Relaxed point defects in CdTeI6 (R3)

Each is one defect in a periodic cell, named by the atoms that it adds and removes. Nearby atoms may have rearranged, and its site needn't be the most stable one. Unless it was free, the lattice is the bulk crystal's, which may come from another functional.

One I vacancy (Cd6I35Te6, charge +1), loosely relaxed in r2SCAN+rVV10:
47
Lattice="3.656 10.5541 -6.823 10.9681 2.1108 6.823 10.9681 -2.1108 -6.823" pbc="T T T"
Cd 14.33 8.387 -10.474
I 9.735 8.432 -8.57
I 13.269 2.127 -8.471
I 13.471 6.357 -8.428
I 15.839 2.017 -5.396
I 23.006 10.545 -5.347
I 12.229 -0.073 -5.159
I 8.505 2.043 -5.186
I 19.5 4.304 -5.192
I 19.404 8.415 -5.207
I 8.596 10.566 -5.186
I 15.854 10.599 -5.165
I 12.193 4.266 -5.055
I 8.555 6.307 -5.07
I 15.848 6.334 -5.113
I 12.17 8.366 -5.134
I 4.883 4.278 -5.04
I 5.046 8.449 -4.778
Te 14.792 0.126 -3.629
Te 7.271 -0.047 -3.493
Cd 21.897 4.231 -3.495
Cd 11.085 10.549 -3.457
Cd 7.345 4.149 -3.407
Te 18.28 6.353 -3.417
Cd 18.24 10.523 -3.415
Cd 14.527 4.495 -3.254
Te 10.935 6.367 -3.345
Te 3.627 6.292 -3.239
I 9.771 -0.151 -1.761
I 17.088 0.043 -1.816
I 13.554 2.109 -1.775
I 17.034 4.236 -1.754
I 2.416 -0.043 -1.674
I 6.193 1.982 -1.705
I 20.769 2.116 -1.727
I 20.666 6.293 -1.682
I 9.778 8.517 -1.68
I 13.458 10.619 -1.668
I 9.722 4.27 -1.641
I 17.101 8.41 -1.644
I 13.292 6.43 -1.51
I 5.972 6.059 -1.351
I 8.632 2.068 1.606
I 15.858 2.106 1.655
I 12.198 4.204 1.663
I 12.294 8.523 1.769
Te 11.005 2.137 3.399

One I vacancy (Cd6I35Te6, charge -1), loosely relaxed in r2SCAN+rVV10:
47
Lattice="3.656 10.5541 -6.823 10.9681 2.1108 6.823 10.9681 -2.1108 -6.823" pbc="T T T"
I 12.528 8.596 -11.872
Cd 14.558 8.256 -9.88
I 13.372 2.077 -8.599
I 9.812 8.456 -8.584
I 17.025 8.559 -8.557
I 13.359 6.149 -8.364
I 15.719 2.108 -5.284
I 8.541 2.117 -5.163
I 19.429 4.219 -5.159
I 8.558 6.369 -5.155
I 19.493 8.336 -5.209
I 8.497 10.639 -5.179
I 15.898 10.615 -5.206
I 12.131 4.285 -5.147
I 15.858 6.35 -5.148
I 4.863 8.436 -5.085
I 12.088 8.516 -5.059
Te 14.319 0.051 -3.713
Cd 14.614 4.145 -3.453
Cd 21.918 4.169 -3.528
Cd 18.34 10.561 -3.5
Te 7.378 0.043 -3.407
Cd 7.353 4.268 -3.442
Te 3.649 6.294 -3.438
Te 18.26 6.329 -3.449
Te 10.965 6.387 -3.394
Cd 10.739 10.748 -3.267
I 13.345 2.123 -1.791
I 2.48 -0.03 -1.681
I 6.152 2.121 -1.712
I 20.819 2.083 -1.684
I 16.987 4.227 -1.683
I 9.701 4.288 -1.666
I 20.676 6.239 -1.72
I 6.04 6.303 -1.692
I 13.369 6.323 -1.704
I 17.17 8.475 -1.725
I 13.555 10.534 -1.718
I 9.738 0.061 -1.623
I 9.771 8.391 -1.64
I 17.291 -0.23 -1.189
I 15.964 2.097 1.646
I 12.163 4.172 1.617
I 15.847 6.399 1.63
I 12.229 8.458 1.639
I 8.549 2.103 1.773
Te 10.995 2.064 3.438

One Cd vacancy (Cd5I36Te6, charge -2), relaxed in r2SCAN+rVV10:
47
Lattice="3.656 10.5541 -6.823 10.9681 2.1108 6.823 10.9681 -2.1108 -6.823" pbc="T T T"
I 12.185 8.478 -11.935
I 13.51 6.371 -8.559
I 13.391 2.198 -8.474
I 9.711 4.194 -8.483
I 9.737 8.458 -8.488
I 17.005 8.512 -8.546
I 12.174 4.272 -5.176
I 15.905 6.334 -5.172
I 4.857 8.4 -5.192
I 8.482 10.567 -5.155
I 12.225 -0.018 -5.142
I 8.568 2.046 -5.119
I 15.861 2.09 -5.145
I 19.553 4.259 -5.099
I 8.559 6.287 -5.129
I 12.139 8.436 -5.122
I 19.503 8.403 -5.141
I 15.817 10.586 -5.15
Cd 14.663 4.137 -3.489
Cd 18.34 10.623 -3.479
Te 7.482 -0.103 -3.387
Te 14.456 -0.077 -3.417
Cd 7.189 4.136 -3.435
Cd 22.042 4.251 -3.384
Te 10.959 6.31 -3.42
Te 18.287 6.352 -3.405
Te 3.684 6.522 -3.425
Cd 10.879 10.622 -3.404
I 9.723 -0.1 -1.668
I 17.017 -0.049 -1.651
I 13.399 2.106 -1.706
I 20.775 2.102 -1.664
I 9.704 4.267 -1.699
I 17.049 4.277 -1.672
I 13.398 6.248 -1.711
I 6.098 6.362 -1.724
I 9.795 8.42 -1.678
I 17.131 8.468 -1.702
I 13.359 10.595 -1.685
I 6.161 2.105 -1.625
I 8.578 2.112 1.675
I 15.877 2.123 1.691
I 12.174 4.172 1.697
I 15.82 6.347 1.662
I 12.229 8.456 1.653
Te 10.953 2.103 3.428
I 13.354 2.047 5.176

One Cd vacancy (Cd5I36Te6, charge -1, atomic moments summing to 0.7 μB), relaxed in r2SCAN+rVV10:
47
Lattice="3.656 10.5541 -6.823 10.9681 2.1108 6.823 10.9681 -2.1108 -6.823" pbc="T T T"
I 12.204 8.486 -11.939
I 13.563 6.393 -8.553
I 13.386 2.22 -8.461
I 9.716 4.201 -8.484
I 9.748 8.458 -8.5
I 16.956 8.518 -8.529
I 12.214 -0.029 -5.162
I 12.182 4.312 -5.21
I 15.908 6.313 -5.172
I 4.845 8.391 -5.211
I 19.491 8.401 -5.165
I 8.576 2.05 -5.118
I 15.823 2.077 -5.143
I 19.549 4.246 -5.104
I 8.555 6.3 -5.14
I 12.137 8.436 -5.129
I 8.472 10.561 -5.144
I 15.827 10.596 -5.144
Cd 14.642 4.173 -3.476
Te 3.706 6.485 -3.451
Cd 18.33 10.603 -3.469
Te 7.462 -0.079 -3.382
Te 14.469 -0.051 -3.436
Cd 7.231 4.151 -3.433
Cd 22.024 4.248 -3.388
Te 10.953 6.32 -3.42
Te 18.287 6.337 -3.404
Cd 10.89 10.596 -3.412
I 9.728 -0.099 -1.661
I 13.383 2.113 -1.722
I 9.72 4.261 -1.7
I 17.049 4.272 -1.677
I 6.104 6.349 -1.726
I 13.387 6.262 -1.704
I 9.786 8.42 -1.67
I 17.127 8.452 -1.705
I 13.349 10.599 -1.672
I 2.397 -0.075 -1.64
I 16.988 -0.064 -1.648
I 6.17 2.099 -1.633
I 20.781 2.1 -1.647
I 8.578 2.108 1.69
I 15.895 2.114 1.69
I 12.19 4.173 1.717
I 15.818 6.334 1.68
I 12.232 8.462 1.665
Te 10.958 2.102 3.442

One Te vacancy (Cd6I36Te5, charge -4), relaxed in r2SCAN+rVV10:
47
Lattice="3.656 10.5541 -6.823 10.9681 2.1108 6.823 10.9681 -2.1108 -6.823" pbc="T T T"
I 12.253 8.436 -11.834
Cd 14.392 7.372 -10.299
I 16.883 8.404 -8.63
I 9.798 4.188 -8.488
I 9.703 8.574 -8.452
I 13.353 2.127 -8.379
I 13.392 6.288 -8.055
I 5.153 8.364 -5.34
I 8.594 1.992 -5.238
I 15.79 2.025 -5.174
I 8.623 6.208 -5.22
I 8.572 10.628 -5.214
I 12.193 -0.083 -5.11
I 12.165 4.185 -5.1
I 15.944 6.298 -5.105
I 19.494 8.359 -5.123
I 15.865 10.596 -5.107
I 19.743 4.234 -4.995
I 12.149 8.471 -5.027
Cd 5.9 5.915 -4.008
Cd 22.565 4.653 -3.605
Te 14.493 -0.1 -3.494
Cd 14.642 4.196 -3.447
Te 18.39 6.255 -3.385
Cd 18.331 10.579 -3.428
Te 7.422 0.206 -3.341
Te 10.91 6.2 -3.312
Cd 10.986 10.489 -3.316
I 6.177 2.277 -1.874
I 17.12 4.098 -1.788
I 2.463 0.055 -1.729
I 13.451 2.072 -1.697
I 9.774 4.187 -1.73
I 9.674 8.355 -1.7
I 17.152 8.405 -1.695
I 16.983 -0.185 -1.629
I 9.711 0.092 -1.632
I 20.76 2.01 -1.552
I 13.374 6.245 -1.637
I 13.464 10.597 -1.608
I 6.133 6.261 -1.352
I 15.693 6.055 1.402
I 12.372 8.736 1.5
I 15.95 2.009 1.626
I 12.148 4.207 1.704
I 8.525 2.14 1.794
Te 10.941 2.203 3.524

One Te vacancy (Cd6I36Te5, charge -3, atomic moments summing to 0.7 μB), relaxed in r2SCAN+rVV10:
47
Lattice="3.656 10.5541 -6.823 10.9681 2.1108 6.823 10.9681 -2.1108 -6.823" pbc="T T T"
I 12.217 8.317 -11.881
Cd 14.486 7.838 -10.112
I 17.002 8.363 -8.527
I 9.69 8.51 -8.468
I 13.331 2.509 -8.435
I 13.349 5.939 -8.32
I 8.627 1.94 -5.205
I 15.785 1.997 -5.183
I 8.582 6.177 -5.155
I 5.012 8.455 -5.234
I 8.601 10.605 -5.226
I 12.244 -0.071 -5.11
I 15.838 6.283 -5.108
I 12.174 8.367 -5.101
I 19.461 8.365 -5.139
I 15.907 10.633 -5.132
I 12.134 4.142 -5.027
I 19.632 4.225 -5.033
Cd 5.845 6.029 -3.986
Cd 22.291 4.681 -3.646
Te 14.587 -0.091 -3.484
Te 7.402 0.095 -3.424
Cd 14.596 4.201 -3.383
Te 18.291 6.291 -3.403
Cd 11.058 10.485 -3.439
Cd 18.32 10.565 -3.418
Te 10.897 6.199 -3.253
I 6.311 2.192 -1.837
I 17.086 4.126 -1.774
I 9.801 -0.233 -1.697
I 17.077 -0.161 -1.691
I 2.485 0.07 -1.706
I 13.496 2.041 -1.66
I 9.711 8.41 -1.723
I 17.092 8.42 -1.678
I 13.464 10.589 -1.67
I 20.828 2.075 -1.593
I 9.799 4.219 -1.597
I 13.371 6.279 -1.596
I 20.631 6.298 -1.646
I 6.144 6.191 -1.297
I 15.741 6.085 1.449
I 12.323 8.685 1.478
I 15.964 2.022 1.622
I 8.623 2.128 1.673
I 12.242 4.287 1.808
Te 10.985 2.214 3.495

One interstitial I atom (Cd6I37Te6, charge +1), relaxed in r2SCAN+rVV10:
49
Lattice="3.656 10.5541 -6.823 10.9681 2.1108 6.823 10.9681 -2.1108 -6.823" pbc="T T T"
Cd 14.278 8.458 -10.596
I 17.053 8.115 -9.304
I 13.301 2.188 -8.564
I 13.349 6.392 -8.638
I 9.643 4.016 -8.314
I 9.749 8.654 -8.343
I 18.374 8.401 -6.796
I 8.605 10.701 -5.483
I 15.782 2.187 -5.35
I 22.919 10.69 -5.404
I 12.145 0.06 -5.33
I 4.658 8.394 -5.341
I 8.445 2.103 -5.196
I 12.108 4.207 -5.232
I 8.537 6.423 -5.182
I 12.254 8.365 -5.212
I 19.395 4.359 -5.14
I 15.928 10.554 -5.072
I 15.784 6.284 -4.948
I 19.901 8.496 -4.372
Te 14.685 0.063 -3.781
Cd 11.021 10.528 -3.652
Te 7.246 0.1 -3.468
Cd 21.866 4.17 -3.515
Cd 7.281 4.355 -3.524
Te 3.55 6.337 -3.456
Te 10.965 6.342 -3.462
Cd 14.404 4.187 -3.423
Te 18.17 6.216 -3.14
Cd 18.18 10.661 -3.106
I 17.115 0.088 -2.105
I 9.782 -0.061 -1.84
I 13.463 1.965 -1.764
I 20.671 2.103 -1.788
I 6.17 2.203 -1.767
I 9.842 8.459 -1.8
I 13.321 10.607 -1.774
I 9.661 4.35 -1.729
I 5.948 6.338 -1.681
I 2.283 0.075 -1.614
I 16.92 4.165 -1.612
I 13.279 6.248 -1.622
I 17.023 8.404 -1.495
I 8.679 2.046 1.438
I 12.14 4.166 1.605
I 12.146 8.399 1.626
I 15.781 2.085 1.73
I 15.751 6.345 1.684
Te 10.926 2.106 3.325

One interstitial I atom (Cd6I37Te6, charge -1), loosely relaxed in r2SCAN+rVV10:
49
Lattice="3.656 10.5541 -6.823 10.9681 2.1108 6.823 10.9681 -2.1108 -6.823" pbc="T T T"
Cd 14.716 8.466 -10.287
I 13.548 6.377 -8.458
I 9.683 8.438 -8.483
I 17.133 8.549 -8.507
I 13.42 2.178 -8.409
I 9.625 4.17 -8.206
I 8.308 1.806 -5.479
I 8.452 10.822 -5.429
I 12.172 4.459 -5.299
I 12.267 8.223 -5.313
I 15.762 2.199 -5.174
I 15.882 10.585 -5.154
I 12.195 0.07 -5.095
I 4.818 8.404 -5.14
I 23.102 10.414 -5.137
I 8.435 6.425 -4.974
I 15.896 6.381 -5.033
I 19.462 8.201 -5.05
I 19.148 3.858 -4.313
Cd 11.228 10.561 -4.225
Cd 7.357 4.094 -3.606
Te 7.28 -0.119 -3.526
Cd 14.324 4.314 -3.506
Te 14.725 0.1 -3.419
Cd 18.299 10.424 -3.434
Te 3.647 6.332 -3.33
Cd 21.939 4.264 -3.22
Te 18.128 6.348 -3.114
Te 10.661 6.395 -2.954
I 9.984 3.477 -2.419
I 9.97 9.248 -2.098
I 17.145 0.25 -1.861
I 6.138 2.078 -1.833
I 13.451 10.638 -1.788
I 9.651 -0.144 -1.719
I 2.491 -0.021 -1.679
I 6.042 6.243 -1.686
I 13.46 2.128 -1.642
I 13.228 6.358 -1.567
I 20.933 1.979 -1.468
I 16.624 4.442 -1.474
I 16.986 8.559 -1.531
I 9.347 6.369 -0.388
I 8.736 2.3 1.494
I 15.832 1.933 1.618
I 15.767 6.368 1.687
I 12.207 4.301 1.769
I 12.059 8.404 1.796
Te 11.094 2.123 3.469

One interstitial I atom (Cd6I37Te6, charge +2, atomic moments summing to 0.7 μB), relaxed in r2SCAN+rVV10:
49
Lattice="3.656 10.5541 -6.823 10.9681 2.1108 6.823 10.9681 -2.1108 -6.823" pbc="T T T"
Cd 14.257 8.454 -10.607
I 17.112 8.079 -9.329
I 13.352 6.4 -8.641
I 13.282 2.204 -8.535
I 9.758 8.626 -8.356
I 9.631 4.007 -8.31
I 18.411 8.4 -6.824
I 8.596 10.682 -5.488
I 15.78 2.19 -5.36
I 22.89 10.693 -5.409
I 12.143 0.044 -5.321
I 4.665 8.397 -5.32
I 8.43 2.093 -5.214
I 12.09 4.237 -5.218
I 8.546 6.423 -5.189
I 12.225 8.351 -5.214
I 19.385 4.357 -5.122
I 15.971 10.552 -5.072
I 15.783 6.31 -4.951
I 19.921 8.487 -4.374
Te 14.699 0.071 -3.795
Cd 11.021 10.525 -3.654
Te 7.252 0.107 -3.471
Cd 21.871 4.177 -3.517
Cd 7.276 4.352 -3.536
Te 3.547 6.346 -3.452
Te 10.943 6.334 -3.45
Cd 14.413 4.198 -3.428
Te 18.173 6.205 -3.128
Cd 18.184 10.682 -3.086
I 17.102 0.075 -2.098
I 9.795 -0.05 -1.861
I 13.471 1.964 -1.793
I 20.661 2.082 -1.815
I 6.185 2.213 -1.757
I 9.812 8.47 -1.782
I 13.326 10.6 -1.785
I 9.65 4.343 -1.732
I 5.946 6.334 -1.676
I 2.264 0.081 -1.59
I 16.915 4.169 -1.611
I 13.277 6.254 -1.635
I 17.056 8.411 -1.483
I 8.698 2.027 1.432
I 12.144 4.169 1.614
I 12.143 8.411 1.63
I 15.741 6.347 1.689
I 15.764 2.109 1.76
Te 10.925 2.109 3.334

One interstitial Cd atom (Cd7I36Te6, charge +2), relaxed in r2SCAN+rVV10:
49
Lattice="3.656 10.5541 -6.823 10.9681 2.1108 6.823 10.9681 -2.1108 -6.823" pbc="T T T"
Cd 14.498 8.539 -10.267
I 13.389 2.204 -8.48
I 13.451 6.356 -8.529
I 9.734 8.474 -8.521
I 17.034 8.461 -8.492
I 8.524 2.048 -5.172
I 15.834 2.054 -5.151
I 8.55 6.32 -5.181
I 15.878 6.319 -5.151
I 4.87 8.438 -5.175
I 8.543 10.561 -5.175
I 23.106 10.595 -5.186
I 12.231 -0.003 -5.148
I 12.186 4.275 -5.125
I 19.472 4.258 -5.149
I 12.188 8.418 -5.101
I 19.471 8.401 -5.141
I 15.834 10.597 -5.142
Te 7.289 -0.025 -3.41
Te 14.63 0.094 -3.409
Cd 7.315 4.062 -3.445
Cd 21.844 4.174 -3.421
Cd 14.704 4.271 -3.417
Te 3.561 6.293 -3.405
Te 11.052 6.288 -3.398
Te 18.284 6.353 -3.4
Cd 7.317 8.438 -3.407
Cd 11.109 10.642 -3.445
Cd 18.272 10.554 -3.44
I 2.422 -0.016 -1.683
I 17.04 -0.032 -1.702
I 13.451 2.09 -1.695
I 9.715 4.262 -1.699
I 17.026 4.281 -1.654
I 6.1 6.294 -1.667
I 20.682 6.298 -1.671
I 17.096 8.434 -1.688
I 9.78 8.475 -1.661
I 9.704 -0.029 -1.636
I 6.117 2.072 -1.64
I 20.784 2.095 -1.647
I 13.327 6.3 -1.628
I 13.415 10.619 -1.618
I 8.606 2.137 1.65
I 15.892 2.094 1.675
I 12.175 4.197 1.705
I 15.823 6.363 1.703
I 12.228 8.451 1.697
Te 11.002 2.122 3.43

One interstitial Cd atom (Cd7I36Te6, charge +1, atomic moments summing to 0.7 μB), relaxed in r2SCAN+rVV10:
49
Lattice="3.656 10.5541 -6.823 10.9681 2.1108 6.823 10.9681 -2.1108 -6.823" pbc="T T T"
I 12.213 8.496 -11.978
Cd 14.6 8.524 -10.202
I 13.318 6.286 -8.58
I 13.343 2.163 -8.516
I 9.705 4.212 -8.494
I 9.735 8.475 -8.523
I 16.878 8.216 -8.353
I 15.94 2.255 -5.428
I 12.155 4.291 -5.152
I 4.853 8.411 -5.185
I 15.843 10.631 -5.174
I 12.259 -0.012 -5.107
I 8.548 2.059 -5.148
I 19.461 4.294 -5.137
I 8.521 6.343 -5.127
I 15.838 6.409 -5.079
I 12.184 8.436 -5.07
I 19.479 8.425 -5.147
I 8.52 10.544 -5.122
Cd 14.803 4.118 -3.584
Cd 18.276 10.567 -3.463
Te 7.32 -0.03 -3.398
Te 14.64 0.11 -3.385
Cd 7.304 4.071 -3.431
Cd 21.833 4.205 -3.432
Te 3.537 6.287 -3.417
Te 11.072 6.279 -3.377
Te 18.263 6.379 -3.394
Cd 11.057 10.655 -3.398
Cd 7.294 8.491 -3.323
I 2.431 -0.004 -1.699
I 17.048 -0.036 -1.667
I 13.502 2.145 -1.738
I 20.781 2.104 -1.656
I 9.709 4.255 -1.678
I 17.048 4.31 -1.656
I 13.375 6.236 -1.676
I 6.07 6.262 -1.693
I 17.107 8.471 -1.675
I 9.693 -0.051 -1.596
I 6.13 2.051 -1.623
I 9.807 8.459 -1.606
I 13.429 10.617 -1.636
I 12.23 8.418 1.628
I 8.581 2.145 1.672
I 15.92 2.095 1.665
I 12.153 4.206 1.68
I 15.826 6.332 1.703
Te 10.991 2.136 3.415

One interstitial Te atom (Cd6I36Te7, charge +4), loosely relaxed in r2SCAN+rVV10:
49
Lattice="3.656 10.5541 -6.823 10.9681 2.1108 6.823 10.9681 -2.1108 -6.823" pbc="T T T"
Cd 14.363 8.644 -10.264
I 13.451 6.399 -8.571
I 13.393 2.24 -8.461
I 9.704 4.198 -8.486
I 9.746 8.438 -8.539
I 17.04 8.427 -8.465
I 8.512 6.346 -5.268
I 8.516 2.004 -5.212
I 19.439 4.25 -5.167
I 15.868 6.337 -5.166
I 4.906 8.461 -5.249
I 8.547 10.52 -5.248
I 23.059 10.588 -5.215
I 12.223 -0.008 -5.122
I 15.851 2.045 -5.145
I 4.857 4.228 -5.076
I 12.216 4.297 -5.127
I 19.487 8.382 -5.148
I 15.846 10.599 -5.149
I 12.21 8.457 -5.047
Te 7.311 8.452 -3.473
Cd 18.272 10.536 -3.451
Te 7.249 -0.058 -3.413
Te 14.638 0.164 -3.402
Cd 7.302 3.896 -3.443
Cd 21.719 4.117 -3.399
Cd 14.792 4.319 -3.405
Te 3.479 6.26 -3.402
Te 11.106 6.255 -3.413
Te 18.28 6.373 -3.404
Cd 11.278 10.724 -3.403
I 2.463 0.012 -1.708
I 17.073 -0.039 -1.726
I 13.465 2.075 -1.694
I 9.685 4.235 -1.749
I 6.13 6.33 -1.657
I 17.067 8.428 -1.713
I 9.665 -0.002 -1.591
I 6.074 2.027 -1.584
I 20.821 2.061 -1.599
I 17.028 4.296 -1.625
I 13.287 6.286 -1.613
I 9.738 8.496 -1.648
I 13.497 10.61 -1.534
I 8.638 2.171 1.646
I 15.887 2.074 1.663
I 12.19 4.221 1.741
I 12.195 8.44 1.727
Te 11.057 2.131 3.438

One interstitial Te atom (Cd6I36Te7, charge +3, atomic moments summing to 0.7 μB), loosely relaxed in r2SCAN+rVV10:
49
Lattice="3.656 10.5541 -6.823 10.9681 2.1108 6.823 10.9681 -2.1108 -6.823" pbc="T T T"
Cd 14.444 8.647 -10.196
I 13.407 2.222 -8.472
I 13.445 6.385 -8.544
I 9.728 8.455 -8.511
I 16.856 8.762 -8.273
I 8.699 6.052 -5.408
I 8.509 1.967 -5.211
I 12.264 4.247 -5.179
I 19.433 4.24 -5.183
I 15.885 6.363 -5.166
I 19.503 8.388 -5.155
I 4.899 8.472 -5.205
I 8.512 10.535 -5.186
I 23.106 10.578 -5.158
I 12.218 0.024 -5.108
I 15.849 2.037 -5.116
I 4.854 4.25 -5.097
I 12.178 8.445 -5.082
I 15.83 10.63 -5.132
Cd 7.327 3.976 -3.503
Te 11.052 6.197 -3.51
Cd 18.288 10.528 -3.454
Te 7.243 -0.045 -3.41
Cd 21.752 4.117 -3.435
Cd 14.772 4.313 -3.423
Te 3.503 6.273 -3.394
Te 18.286 6.359 -3.419
Te 7.306 8.464 -3.44
Cd 11.238 10.685 -3.392
Te 14.572 0.146 -3.313
I 9.698 4.219 -1.764
I 17.053 -0.076 -1.684
I 2.46 -0.008 -1.701
I 13.452 2.174 -1.689
I 6.122 6.322 -1.655
I 13.293 6.276 -1.651
I 20.718 6.273 -1.73
I 17.106 8.427 -1.698
I 9.734 8.454 -1.685
I 9.615 0.039 -1.599
I 6.083 2.072 -1.631
I 20.824 2.08 -1.588
I 17.052 4.291 -1.646
I 13.485 10.597 -1.554
I 15.873 2.065 1.647
I 8.613 2.168 1.682
I 12.186 4.21 1.731
I 12.224 8.431 1.7
Te 11.042 2.13 3.455

I in place of one Cd atom (Cd5I37Te6, charge +1), loosely relaxed in r2SCAN+rVV10:
48
Lattice="3.656 10.5541 -6.823 10.9681 2.1108 6.823 10.9681 -2.1108 -6.823" pbc="T T T"
I 14.624 8.363 -10.191
I 13.379 2.096 -8.559
I 9.681 8.579 -8.47
I 9.709 4.103 -8.423
I 13.403 6.302 -8.434
I 17.621 8.629 -8.112
I 22.646 10.65 -5.467
I 8.441 2.059 -5.222
I 15.704 2.068 -5.229
I 12.189 4.276 -5.235
I 19.399 4.27 -5.15
I 12.196 8.377 -5.184
I 12.148 -0.113 -5.052
I 8.559 6.305 -5.141
I 15.934 6.391 -5.149
I 4.905 8.394 -5.145
I 8.554 10.614 -5.09
I 15.897 10.567 -5.128
I 19.658 8.384 -4.857
Te 7.132 -0.029 -3.616
Cd 14.647 4.197 -3.52
Cd 21.843 4.238 -3.506
Cd 11.025 10.521 -3.511
Cd 7.422 4.193 -3.391
Te 3.669 6.182 -3.409
Te 10.997 6.343 -3.424
Te 18.266 6.322 -3.343
Cd 18.229 10.496 -3.319
Te 14.766 -0.013 -3.219
I 17.235 0.247 -1.878
I 9.742 -0.132 -1.715
I 6.22 2.128 -1.681
I 13.469 2.136 -1.666
I 20.781 2.109 -1.743
I 9.812 4.269 -1.671
I 6.056 6.275 -1.691
I 13.389 6.29 -1.736
I 9.834 8.438 -1.706
I 13.366 10.605 -1.712
I 2.349 -0.023 -1.618
I 16.959 4.28 -1.641
I 17.066 8.417 -1.591
I 8.681 2.001 1.491
I 12.157 4.199 1.665
I 15.82 6.372 1.669
I 12.24 8.411 1.663
I 15.663 2.262 1.759
Te 10.992 2.094 3.375

I in place of one Cd atom (Cd5I37Te6, charge +3), relaxed in r2SCAN+rVV10:
48
Lattice="3.656 10.5541 -6.823 10.9681 2.1108 6.823 10.9681 -2.1108 -6.823" pbc="T T T"
I 12.263 8.48 -11.852
I 14.637 8.624 -9.865
I 13.329 2.273 -8.539
I 13.434 6.372 -8.455
I 9.591 8.534 -8.544
I 17.069 8.541 -8.161
I 19.417 8.409 -5.438
I 4.956 8.247 -5.335
I 15.782 2.01 -5.202
I 12.175 4.204 -5.19
I 19.497 4.166 -5.187
I 15.865 6.21 -5.183
I 8.598 6.287 -5.215
I 12.161 8.298 -5.198
I 8.482 2.109 -5.11
I 8.453 10.541 -5.12
I 15.957 10.662 -5.051
I 12.137 0.102 -4.935
Te 3.717 6.296 -3.658
Te 7.115 0.116 -3.467
Cd 21.962 4.297 -3.515
Te 18.289 6.256 -3.475
Cd 10.992 10.272 -3.459
Te 14.822 0.066 -3.405
Cd 7.347 4.311 -3.428
Cd 14.532 4.337 -3.388
Te 10.941 6.256 -3.42
Cd 18.286 10.279 -3.431
I 17.29 0.014 -1.927
I 5.879 2.133 -1.842
I 17.123 4.281 -1.75
I 20.692 6.368 -1.786
I 20.776 2.158 -1.689
I 9.743 4.226 -1.679
I 6.014 6.253 -1.723
I 17.07 8.32 -1.69
I 9.738 8.351 -1.683
I 13.364 10.635 -1.724
I 2.352 0.033 -1.639
I 13.704 2.155 -1.566
I 13.32 6.317 -1.633
I 9.565 0.278 -0.973
I 8.578 1.864 1.132
I 15.974 2.073 1.539
I 15.808 6.306 1.61
I 12.24 8.477 1.552
I 12.212 4.19 1.677
Te 11.101 2.2 3.522

I in place of one Cd atom (Cd5I37Te6, charge -1), loosely relaxed in r2SCAN+rVV10:
48
Lattice="3.656 10.5541 -6.823 10.9681 2.1108 6.823 10.9681 -2.1108 -6.823" pbc="T T T"
I 16.879 8.548 -8.76
I 13.389 2.29 -8.6
I 13.724 6.433 -8.646
I 9.486 8.478 -8.282
I 12.903 0.387 -5.479
I 5.147 8.157 -5.345
I 12.224 4.244 -5.164
I 19.551 4.296 -5.219
I 15.897 6.299 -5.16
I 19.334 8.407 -5.169
I 10.628 -1.223 -5.087
I 16.06 2.125 -5.063
I 8.641 6.207 -5.135
I 12.197 8.3 -5.116
I 15.707 10.549 -5.123
I 8.404 1.938 -4.985
I 8.636 10.53 -5.014
I 22.626 10.26 -4.804
Cd 14.704 4.13 -3.455
Cd 22.025 4.333 -3.546
Te 3.802 6.482 -3.51
Cd 7.249 4.166 -3.435
Te 11.009 6.235 -3.386
Te 18.275 6.297 -3.415
Cd 11.068 10.45 -3.357
Cd 18.144 10.54 -3.411
Te 14.791 -0.095 -3.205
Te 7.155 -0.025 -3.098
I 20.731 2.227 -1.807
I 13.501 2.064 -1.651
I 9.718 4.157 -1.69
I 13.424 6.187 -1.663
I 6.143 6.313 -1.723
I 20.728 6.348 -1.741
I 17.077 8.336 -1.679
I 17.104 4.245 -1.635
I 9.855 8.365 -1.635
I 13.409 10.653 -1.6
I 17.111 -0.134 -1.455
I 5.994 2.155 -1.519
I 9.449 -0.119 -1.426
I 12.342 8.476 1.557
I 12.147 4.167 1.652
I 15.823 6.214 1.714
I 8.499 2.122 1.78
I 15.719 2.108 1.832
Te 10.919 2.163 3.428
I 13.284 2.073 5.206

I in place of one Cd atom (Cd5I37Te6, charge -3), loosely relaxed in r2SCAN+rVV10:
48
Lattice="3.656 10.5541 -6.823 10.9681 2.1108 6.823 10.9681 -2.1108 -6.823" pbc="T T T"
I 15.014 7.467 -10.5
Te 14.492 4.717 -10.042
I 13.303 2.121 -8.667
I 9.713 8.532 -8.44
I 17.447 8.76 -8.148
I 13.059 5.878 -7.911
I 5.375 7.987 -6.116
I 19.865 4.093 -5.37
I 22.877 10.777 -5.328
I 8.405 2.128 -5.16
I 15.809 2.18 -5.191
I 12.286 0.023 -5.109
I 15.824 6.38 -5.143
I 12.155 8.328 -5.112
I 15.838 10.503 -5.075
I 8.514 10.593 -5.083
I 8.57 6.358 -5.046
I 19.562 8.429 -4.962
I 12.039 4.037 -4.891
Cd 21.955 4.368 -3.529
Te 7.365 0.006 -3.433
Cd 14.657 4.237 -3.438
Cd 6.988 4.264 -3.423
Te 18.242 6.336 -3.405
Cd 10.986 10.598 -3.439
Cd 18.309 10.604 -3.38
Te 14.608 0.031 -3.346
Te 10.909 6.253 -3.318
I 9.694 -0.069 -1.771
I 17.188 0.146 -1.796
I 20.796 2.126 -1.755
I 9.568 4.194 -1.752
I 17.014 4.276 -1.679
I 13.375 10.646 -1.715
I 13.48 2.125 -1.62
I 6.101 2.155 -1.579
I 20.578 6.25 -1.622
I 13.367 6.259 -1.576
I 6.063 6.463 -1.634
I 9.842 8.498 -1.648
I 17.162 8.379 -1.513
I 12.232 4.08 1.529
I 8.614 2.041 1.563
I 15.792 2.152 1.702
I 15.683 6.361 1.734
I 12.25 8.742 1.702
Te 10.998 2.178 3.327
I 13.412 2.262 5.008
